Relaxed surfaces of LuHf3NiRh3Bi4 (R3m)

Miller indices refer to the conventional cell with roughly a = 9.0 Å, c = 11.0 Å. A slab's termination, or an adsorbate's site, needn't be the most stable one. Unless it was free, the lattice is the bulk crystal's, which may come from another functional.

A (10-11) slab (8 Bi, 6 Hf, 2 Lu, 2 Ni and 6 Rh atoms), relaxed in r2SCAN+rVV10 with the first 10 atoms held:
24
Lattice="6.3508 0 0 0.0117 6.3507 0 0 0 27.9201" pbc="T T F"
Hf 3.198 3.159 12.324
Lu 0.035 6.328 12.329
Bi 3.219 0.015 12.367
Bi 6.342 3.132 12.367
Ni 4.759 1.594 13.949
Rh 1.658 4.702 13.971
Bi 6.342 0.009 15.484
Bi 3.251 3.106 15.464
Hf 0.04 3.153 15.511
Hf 3.21 6.316 15.511
Rh 1.585 4.774 7.858
Bi 3.4 2.956 8.841
Bi 6.147 0.205 8.935
Hf 0.18 3.323 9.301
Hf 3.039 6.177 9.301
Rh 1.671 1.655 10.742
Rh 4.704 4.682 10.742
Rh 1.65 1.596 17.031
Rh 4.764 4.703 17.031
Hf 3.228 3.129 18.537
Lu 6.325 0.025 18.631
Bi 0.127 3.252 18.897
Bi 3.11 6.23 18.897
Ni 4.653 1.701 19.834

A (11-20) slab (12 Bi, 9 Hf, 3 Lu, 3 Ni and 9 Rh atoms), relaxed in r2SCAN+rVV10:
36
Lattice="6.3508 0 0 -0.0234 8.973 0 0 0 28.8073" pbc="T T F"
Bi 0.44 2.322 7.38
Rh 4.951 0.361 7.841
Hf 3.419 2.255 8.098
Lu 6.3 4.393 9.83
Bi 3.148 4.67 9.803
Bi 3.084 8.707 9.761
Hf 6.32 0.127 9.947
Rh 1.691 2.179 10.012
Ni 1.495 6.735 10.113
Rh 4.645 0.005 12.081
Bi 6.229 6.705 12.103
Hf 3.152 2.204 12.151
Bi 6.342 2.246 12.224
Rh 4.656 4.456 12.208
Hf 3.056 6.69 12.171
Bi 3.062 0.011 14.404
Ni 1.548 2.252 14.404
Bi 3.047 4.393 14.404
Hf 6.246 4.464 14.404
Rh 1.516 6.638 14.404
Lu 6.231 8.94 14.404
Bi 6.342 2.246 16.583
Rh 4.656 4.456 16.599
Hf 3.056 6.69 16.636
Rh 4.645 0.005 16.726
Hf 3.152 2.204 16.656
Bi 6.229 6.705 16.705
Ni 1.495 6.735 18.694
Rh 1.691 2.179 18.795
Hf 6.32 0.127 18.861
Lu 6.3 4.393 18.977
Bi 3.148 4.67 19.005
Bi 3.084 8.707 19.047
Hf 3.419 2.255 20.709
Rh 4.951 0.361 20.966
Bi 0.44 2.322 21.427

A (10-11) slab (8 Bi, 6 Hf, 2 Lu, 2 Ni and 6 Rh atoms), relaxed in r2SCAN+rVV10 with the first 12 atoms held:
24
Lattice="6.3508 0 0 0.0117 6.3507 0 0 0 26.3591" pbc="T T F"
Rh 1.634 1.633 10.727
Rh 4.726 4.72 10.727
Hf 3.186 3.17 12.345
Bi 3.207 0.027 12.388
Bi 6.33 3.143 12.388
Lu 0.023 6.34 12.35
Ni 4.748 1.606 13.971
Rh 1.646 4.714 13.992
Bi 6.33 0.021 15.505
Bi 3.239 3.118 15.485
Hf 0.028 3.164 15.532
Hf 3.198 6.328 15.532
Rh 1.579 4.78 7.781
Ni 4.785 1.569 7.871
Bi 3.234 3.123 9
Bi 6.3 0.051 9.088
Hf 0.067 3.232 9.218
Hf 3.13 6.29 9.218
Rh 1.649 1.623 17.062
Rh 4.736 4.704 17.062
Hf 3.19 3.166 18.544
Lu 0.025 6.337 18.675
Bi 0.02 3.165 18.905
Bi 3.198 6.336 18.905

A (01-12) slab (12 Bi, 9 Hf, 3 Lu, 3 Ni and 9 Rh atoms), relaxed in r2SCAN+rVV10 with the first 12 atoms held:
36
Lattice="6.3508 0 0 0 8.9896 0 0 0 26.5597" pbc="T T F"
Bi 3.239 4.495 12.106
Lu 0.023 0 12.164
Bi 3.219 0 12.217
Rh 1.646 2.311 12.177
Hf 0.028 4.495 12.173
Rh 1.646 6.679 12.177
Bi 6.342 2.206 14.419
Hf 3.198 2.256 14.408
Rh 4.738 4.495 14.357
Hf 3.198 6.734 14.408
Bi 6.342 6.784 14.419
Ni 4.759 0 14.453
Bi 3.446 0 7.3
Bi 3.418 4.495 7.522
Lu 0.172 4.495 7.734
Hf 0.149 0 7.89
Rh 1.657 2.139 7.864
Rh 1.657 6.851 7.864
Rh 4.744 0 9.865
Hf 3.155 2.234 9.865
Hf 3.155 6.756 9.865
Bi 6.285 2.319 9.971
Ni 4.758 4.495 9.963
Bi 6.285 6.671 9.971
Bi 3.223 0 16.558
Bi 3.172 4.495 16.636
Hf 0.017 0 16.733
Rh 1.678 2.188 16.673
Lu 6.343 4.495 16.724
Rh 1.678 6.802 16.673
Hf 3.283 2.254 18.735
Hf 3.283 6.735 18.735
Rh 4.756 0 18.753
Ni 4.716 4.495 18.765
Bi 0.11 2.295 19.162
Bi 0.11 6.694 19.162

A (11-23) slab (16 Bi, 12 Hf, 4 Lu, 4 Ni and 12 Rh atoms), relaxed in r2SCAN+rVV10 with the first 20 atoms held:
48
Lattice="6.3508 0 0 0.0117 14.2112 0 0 0 28.0224" pbc="T T F"
Rh 1.658 10.711 11.837
Ni 4.759 3.556 11.888
Hf 3.198 1.401 12.557
Bi 6.342 1.452 12.553
Lu 0.035 8.514 12.554
Bi 3.231 8.531 12.605
Rh 4.749 13.472 13.216
Rh 1.658 6.326 13.296
Bi 3.251 4.231 13.919
Hf 0.04 4.252 13.981
Bi 6.353 11.32 13.998
Hf 3.21 11.363 13.971
Rh 1.658 2.181 14.675
Ni 4.771 9.237 14.726
Bi 3.231 0.001 15.443
Hf 3.21 7.082 15.395
Bi 6.353 7.133 15.391
Lu 0.046 14.196 15.392
Rh 4.749 4.942 16.054
Rh 1.669 12.007 16.134
Rh 1.76 9.1 7.841
Bi 3.562 6.963 7.936
Hf 0.288 7.261 8.622
Rh 1.728 5.142 9.15
Bi 3.429 2.766 9.589
Bi 6.241 10.227 9.556
Lu 0.196 2.857 9.757
Hf 3.13 9.739 9.773
Rh 4.774 7.777 10.422
Rh 1.674 0.67 10.628
Bi 3.372 12.739 10.836
Hf 3.196 5.668 11.083
Bi 6.325 5.598 11.208
Hf 0.141 12.793 11.229
Bi 3.25 9.928 16.699
Hf 3.241 2.844 16.752
Hf 0.048 9.958 16.869
Bi 0.057 2.756 17.027
Ni 4.724 0.654 17.43
Rh 1.714 7.841 17.471
Hf 3.299 12.745 18.087
Lu 0.059 5.708 18.188
Bi 3.186 5.49 18.419
Bi 0.148 12.947 18.465
Rh 4.811 10.649 18.769
Hf 3.356 8.48 19.376
Bi 0.278 8.677 19.92
Ni 4.86 6.76 20.025
